Relaxed structures from a DFT study of the reaction HCOOH* → COOH* + H* on Mo(110) precovered with 5.3 Br per nm²

They can include metastable forms and reference structures, such as a clean host or a free molecule. Learned potentials proposed many of the starting structures, and made any amorphous part.

A slab (Br6Mo64), relaxed in rev-vdW-DF2 with the first 32 atoms held:
70
Lattice="10.9074 0 0 -3.6358 10.2836 0 0 0 22.5" pbc="T T F"
Mo 0 0 6
Mo 2.727 0 6
Mo 5.454 0 6
Mo 8.181 0 6
Mo -0.909 2.571 6
Mo 1.818 2.571 6
Mo 4.545 2.571 6
Mo 7.272 2.571 6
Mo -1.818 5.142 6
Mo 0.909 5.142 6
Mo 3.636 5.142 6
Mo 6.363 5.142 6
Mo -2.727 7.713 6
Mo 0 7.713 6
Mo 2.727 7.713 6
Mo 5.454 7.713 6
Mo 0.909 1.285 8.226
Mo 3.636 1.285 8.226
Mo 6.363 1.285 8.226
Mo 9.089 1.285 8.226
Mo 0 3.856 8.226
Mo 2.727 3.856 8.226
Mo 5.454 3.856 8.226
Mo 8.181 3.856 8.226
Mo -0.909 6.427 8.226
Mo 1.818 6.427 8.226
Mo 4.545 6.427 8.226
Mo 7.272 6.427 8.226
Mo -1.818 8.998 8.226
Mo 0.909 8.998 8.226
Mo 3.636 8.998 8.226
Mo 6.363 8.998 8.226
Mo 0.015 7.701 10.414
Mo 5.44 7.724 10.414
Mo 2.721 0.004 10.485
Mo 5.441 0.001 10.465
Mo -0.909 2.571 10.478
Mo 1.803 2.578 10.454
Mo 4.545 2.571 10.485
Mo 7.287 2.562 10.453
Mo 0.923 5.142 10.47
Mo 3.649 5.14 10.464
Mo 6.37 5.137 10.485
Mo -1.818 5.151 10.453
Mo -2.727 7.712 10.485
Mo 2.727 7.712 10.465
Mo 4.531 10.282 10.47
Mo 7.273 10.274 10.453
Mo 3.59 1.336 12.591
Mo 9.111 1.25 12.565
Mo 5.502 3.805 12.592
Mo -0.019 3.89 12.566
Mo 1.748 6.497 12.575
Mo 7.178 6.477 12.561
Mo -1.723 8.948 12.562
Mo 3.705 8.927 12.576
Mo 0.908 1.275 12.73
Mo 6.348 1.282 12.732
Mo 2.746 3.86 12.732
Mo 8.182 3.863 12.732
Mo -0.884 6.394 12.661
Mo 4.509 6.424 12.661
Mo 0.946 8.998 12.662
Mo 6.34 9.031 12.661
Br 8.471 5.751 14.745
Br -3.017 9.672 14.746
Br 4.699 0.355 14.769
Br 8.005 2.059 14.779
Br 1.09 3.081 14.777
Br 4.394 4.784 14.771
